Relaxed structures from a DFT study of these cases:
- solid Ir(C12H21Si)(C2H4)2 (C12H21Si has SMILES Cc1c(C)c([Si](C)(C)C)[c-](C)c1C); molecular crystal, 2 formula units per primitive cell, hypothetical packing copied from the Rh analogue
- gaseous Ir(C12H21Si)(C2H4)2 (C12H21Si has SMILES Cc1c(C)c([Si](C)(C)C)[c-](C)c1C); 2 formula units per primitive cell, hypothetical packing copied from the Rh analogue

They can include metastable forms, forms that only their symmetry keeps from distorting, and reference structures, such as a clean host or a free molecule. Many lattices were held, and may come from another functional.

The crystal (Ir(C12H21Si)(C2H4)2), relaxed in rev-vdW-DF2 with the lattice free:
{"group": "P-1", "cell": {"a": 7.001, "b": 8.644, "c": 15.211, "alpha": 77.12, "beta": 81.2, "gamma": 67.15}, "sites": [["C", "2i", 0.0499, 0.4467, 0.1374], ["C", "2i", 0.1449, 0.4886, 0.3536], ["C", "2i", 0.1461, 0.2603, 0.1751], ["C", "2i", 0.1621, 0.181, 0.2705], ["C", "2i", 0.194, 0.1552, 0.4757], ["C", "2i", 0.2051, 0.1562, 0.0203], ["C", "2i", 0.2135, 0.1274, 0.1204], ["C", "2i", 0.2198, 0.0751, 0.8067], ["C", "2i", 0.2209, 0.6331, 0.6116], ["C", "2i", 0.2522, 0.9975, 0.2714], ["C", "2i", 0.2783, 0.9664, 0.1799], ["C", "2i", 0.2796, 0.0338, 0.7174], ["C", "2i", 0.293, 0.8564, 0.3521], ["C", "2i", 0.3569, 0.7945, 0.1536], ["C", "2i", 0.4019, 0.7301, 0.9086], ["C", "2i", 0.4035, 0.6882, 0.822], ["H", "2i", 0.0482, 0.1772, 0.0028], ["H", "2i", 0.0527, 0.5995, 0.306], ["H", "2i", 0.0628, 0.5262, 0.1816], ["H", "2i", 0.1016, 0.0324, 0.8489], ["H", "2i", 0.117, 0.5174, 0.8709], ["H", "2i", 0.1199, 0.529, 0.4197], ["H", "2i", 0.1234, 0.4803, 0.0703], ["H", "2i", 0.1449, 0.0459, 0.5017], ["H", "2i", 0.1481, 0.835, 0.3794], ["H", "2i", 0.1511, 0.2331, 0.5291], ["H", "2i", 0.205, 0.9623, 0.6934], ["H", "2i", 0.2191, 0.1954, 0.8193], ["H", "2i", 0.2366, 0.7373, 0.1701], ["H", "2i", 0.2389, 0.2703, 0.9864], ["H", "2i", 0.254, 0.7986, 0.9434], ["H", "2i", 0.2555, 0.7284, 0.7917], ["H", "2i", 0.2745, 0.741, 0.5991], ["H", "2i", 0.2792, 0.5665, 0.5532], ["H", "2i", 0.2952, 0.5438, 0.6716], ["H", "2i", 0.311, 0.4569, 0.3314], ["H", "2i", 0.3159, 0.0474, 0.9903], ["H", "2i", 0.3263, 0.1224, 0.6635], ["H", "2i", 0.3546, 0.8837, 0.4066], ["H", "2i", 0.365, 0.1065, 0.4646], ["H", "2i", 0.4014, 0.802, 0.0808], ["H", "2i", 0.4049, 0.7355, 0.3338], ["H", "2i", 0.4803, 0.3573, 0.045], ["H", "2i", 0.4807, 0.4314, 0.1951], ["H", "2i", 0.4938, 0.7053, 0.1899], ["Ir", "2i", 0.4776, 0.1155, 0.1954], ["Si", "2i", 0.0717, 0.2954, 0.3697]]}

A free molecule (16 C, 29 H, 1 Ir and 1 Si atoms), relaxed in rev-vdW-DF2:
47
pbc="F F F"
H -1.202 -2.023 -3.342
H -2.759 -1.988 -2.479
H -2.093 -0.495 -3.168
H -0.198 -4.156 -0.85
H 1.426 -3.461 -1.025
H 0.273 -3.36 -2.37
H -2.399 1.318 -1.814
H -2.26 1.9 -0.144
H -3.422 0.616 -0.544
H 0.583 -2.726 2.178
H 1.683 -1.335 2.118
H 1.895 -2.682 0.982
H 0.798 2.778 1.274
H -0.238 3.399 2.592
H -0.902 3.176 0.959
H 0.373 -0.521 3.951
H 0.392 1.195 4.414
H 1.595 0.584 3.262
H -3.154 1.229 2.167
H -2.487 1.598 3.774
H -2.65 -0.093 3.243
H -0.043 2.637 -1.524
H 1.779 2.574 -1.67
H 1.578 0.929 -3.552
H -0.243 0.966 -3.394
H 2.901 -0.034 0.697
H 3.064 1.482 -0.311
H 3.045 -1.433 -1.389
H 3.198 0.091 -2.39
C -1.822 -1.43 -2.655
C 0.366 -3.307 -1.276
C -2.41 1.003 -0.759
C 1.146 -2.062 1.499
C -0.216 2.746 1.703
C 0.542 0.498 3.572
C -2.396 0.925 2.906
C 0.831 2.044 -1.815
C 0.722 1.098 -2.892
C 2.737 0.438 -0.277
C 2.815 -0.364 -1.47
C -1.118 -1.167 -1.363
C -0.144 -2.005 -0.746
C -1.372 -0.043 -0.484
C 0.223 -1.402 0.519
C -0.574 -0.19 0.723
Si -0.649 0.981 2.195
Ir 0.786 0.075 -1.028

A free molecule (16 C, 29 H, 1 Ir and 1 Si atoms), relaxed in rev-vdW-DF2:
47
pbc="F F F"
H 3.663 1.822 -0.178
H 3.85 0.724 -1.566
H 2.731 2.097 -1.664
H 3.71 -0.923 1.822
H 2.572 -0.086 2.897
H 3.599 0.853 1.798
H 0.918 1.444 -2.848
H -0.446 0.309 -2.916
H 1.198 -0.25 -3.299
H 0.723 -2.861 1.891
H -0.692 -1.848 2.246
H 0.878 -1.47 2.98
H -2.523 0.208 -2.283
H -3.093 0.172 -0.604
H -3.753 -0.982 -1.8
H -1.595 -3.595 0.705
H -3.157 -3.33 -0.099
H -2.647 -2.245 1.21
H -0.683 -2.224 -3.297
H -1.985 -3.338 -2.822
H -0.34 -3.562 -2.179
H 0.378 0.948 3.318
H 0.055 2.701 2.907
H -2.154 2.06 1.906
H -1.85 0.31 2.346
H -2.012 2.767 -0.151
H -0.908 2.438 -1.57
H -0.121 3.856 1.079
H 0.991 3.551 -0.341
C 3.119 1.319 -0.99
C 3.01 -0.071 1.889
C 0.611 0.409 -2.635
C 0.389 -1.822 2.06
C -2.839 -0.461 -1.469
C -2.285 -2.819 0.343
C -1.092 -2.806 -2.456
C -0.138 1.654 2.658
C -1.407 1.279 2.088
C -0.985 2.597 -0.489
C 0.103 3.224 0.213
C 2.022 0.452 -0.463
C 1.963 -0.158 0.825
C 0.847 0.046 -1.2
C 0.743 -0.949 0.894
C 0.052 -0.866 -0.39
Si -1.522 -1.714 -0.978
Ir 0.101 1.138 0.612
